Relaxed surfaces of SbVO5 (P21/m)

Miller indices refer to the conventional cell with roughly a = 7.2 Å, b = 3.7 Å, c = 6.2 Å, beta = 90.1°. A slab's termination, or an adsorbate's site, needn't be the most stable one. Unless it was free, the lattice is the bulk crystal's, which may come from another functional.

A (100) slab (20 O, 4 Sb and 4 V atoms), relaxed in r2SCAN+rVV10:
28
Lattice="3.8271 0 0 0 6.3272 0 0 0 28.3165" pbc="T T F"
O 2.87 2.004 7.26
O 2.87 6.142 8.636
V 2.87 1.65 8.771
O 0.957 1.589 9.404
O 2.87 3.336 9.58
Sb 2.87 5.073 10.223
O 0.957 5.474 10.588
O 2.87 0.899 11.026
Sb 0.957 1.297 11.384
O 0.957 3.066 11.942
O 2.87 4.774 12.201
V 0.957 4.707 12.816
O 0.957 0.205 12.965
O 2.87 2.07 13.986
O 0.957 4.317 14.33
O 2.87 6.182 15.352
V 2.87 1.679 15.501
O 0.957 1.612 16.116
O 2.87 3.321 16.374
Sb 2.87 5.089 16.932
O 0.957 5.487 17.29
O 2.87 0.913 17.729
Sb 0.957 1.314 18.093
O 0.957 3.051 18.737
O 2.87 4.798 18.913
V 0.957 4.737 19.546
O 0.957 0.245 19.68
O 0.957 4.382 21.057

A (100) slab (30 O, 6 Sb and 6 V atoms), relaxed in r2SCAN+rVV10 with the first 16 atoms held:
42
Lattice="3.8271 0 0 0 6.3272 0 0 0 35.0182" pbc="T T F"
O 2.87 2.067 13.982
O 0.957 4.319 14.335
O 2.87 6.182 15.344
V 2.87 1.681 15.497
O 0.957 1.609 16.115
O 2.87 3.325 16.357
Sb 2.87 5.091 16.922
O 0.957 5.492 17.292
O 2.87 0.914 17.726
Sb 0.957 1.315 18.097
O 0.957 3.081 18.661
O 2.87 4.798 18.903
V 0.957 4.725 19.521
O 0.957 0.224 19.674
O 2.87 2.087 20.683
O 0.957 4.339 21.037
O 2.87 2.004 7.263
O 2.87 6.142 8.64
V 2.87 1.65 8.773
O 0.957 1.59 9.407
O 2.87 3.337 9.582
Sb 2.87 5.073 10.227
O 0.957 5.475 10.592
O 2.87 0.9 11.029
Sb 0.957 1.298 11.388
O 0.957 3.067 11.946
O 2.87 4.775 12.204
V 0.957 4.708 12.82
O 0.957 0.205 12.968
O 2.87 6.201 22.05
V 2.87 1.698 22.198
O 0.957 1.632 22.814
O 2.87 3.339 23.073
Sb 2.87 5.108 23.631
O 0.957 5.506 23.989
O 2.87 0.932 24.427
Sb 0.957 1.333 24.791
O 0.957 3.069 25.437
O 2.87 4.817 25.611
V 0.957 4.756 26.245
O 0.957 0.264 26.378
O 0.957 4.402 27.756
